Relaxed structures: Pmc21 AlInN2(010) [wurtzite (10-10)] on F-43m BN(100)

3 cells of AlInN2(010) on 8 of BN(100), with [001] along [01-1]; the film is strained by +3.5% and −4.9% in the plane and +0.6% along its normal. The learned potential PET-MAD placed the film on the substrate, for up to three pairs of terminations. DFT then relaxed up to 6 Å on each side of the interface, with the rest of the substrate held and the rest of the film rigid, and the same atoms of each slab alone.

The strained slab of Pmc21 AlInN2(010) [wurtzite (10-10)] alone (24 Al, 24 In and 48 N atoms), relaxed in r2SCAN+rVV10:
96
Lattice="0 5.1061 0 -10.2122 0 0 0 0 34.56" pbc="T T F"
N -10.209 0.911 6.839
N -6.805 0.911 6.839
N -3.401 0.911 6.839
In -10.21 2.976 6.889
In -6.805 2.976 6.889
In -3.401 2.976 6.889
Al -8.507 0.514 7.597
Al -5.103 0.514 7.597
Al -1.699 0.514 7.597
N -8.508 3.769 7.813
N -5.103 3.769 7.813
N -1.699 3.769 7.813
N -8.507 1.202 9.386
N -5.103 1.202 9.386
N -1.699 1.202 9.386
Al -8.507 3.047 9.559
Al -5.103 3.047 9.559
Al -1.699 3.047 9.559
N -10.209 3.491 10.37
N -6.805 3.491 10.37
N -3.401 3.491 10.37
In -10.209 0.554 10.454
In -6.805 0.554 10.454
In -3.401 0.554 10.454
In -10.208 3.097 12.505
In -6.804 3.097 12.505
In -3.4 3.097 12.505
N -10.208 0.933 12.605
N -6.804 0.933 12.605
N -3.4 0.933 12.605
Al -8.507 0.502 13.452
Al -5.102 0.502 13.452
Al -1.698 0.502 13.452
N -8.507 3.759 13.586
N -5.103 3.759 13.586
N -1.698 3.759 13.586
N -8.507 1.205 15.178
N -5.103 1.205 15.178
N -1.698 1.205 15.178
Al -8.507 3.055 15.312
Al -5.103 3.055 15.312
Al -1.699 3.055 15.312
N -10.208 3.486 16.158
N -6.804 3.486 16.158
N -3.4 3.486 16.158
In -10.209 0.543 16.259
In -6.804 0.543 16.259
In -3.401 0.543 16.259
In -10.208 3.097 18.301
In -6.804 3.097 18.301
In -3.4 3.097 18.301
N -10.208 0.933 18.401
N -6.804 0.933 18.401
N -3.4 0.933 18.401
Al -8.507 0.502 19.248
Al -5.102 0.502 19.248
Al -1.698 0.502 19.248
N -8.507 3.759 19.382
N -5.103 3.759 19.382
N -1.698 3.759 19.382
N -8.507 1.205 20.973
N -5.103 1.205 20.973
N -1.698 1.205 20.973
Al -8.507 3.055 21.107
Al -5.103 3.055 21.107
Al -1.699 3.055 21.107
N -10.208 3.486 21.954
N -6.804 3.486 21.954
N -3.4 3.486 21.954
In -10.209 0.543 22.054
In -6.804 0.543 22.054
In -3.401 0.543 22.054
In -10.21 3.104 24.092
In -6.806 3.104 24.092
In -3.402 3.104 24.092
N -10.21 0.94 24.185
N -6.806 0.94 24.185
N -3.401 0.94 24.185
Al -8.508 0.49 24.987
Al -5.104 0.49 24.987
Al -1.699 0.49 24.987
N -8.509 3.75 25.164
N -5.104 3.75 25.164
N -1.7 3.75 25.164
N -8.51 1.209 26.739
N -5.106 1.209 26.739
N -1.702 1.209 26.739
Al -8.507 3.062 26.946
Al -5.103 3.062 26.946
Al -1.698 3.062 26.946
In -6.808 0.415 27.657
In -3.404 0.415 27.657
In 0.001 0.415 27.657
N -10.21 3.461 27.722
N -6.806 3.461 27.722
N -3.401 3.461 27.722
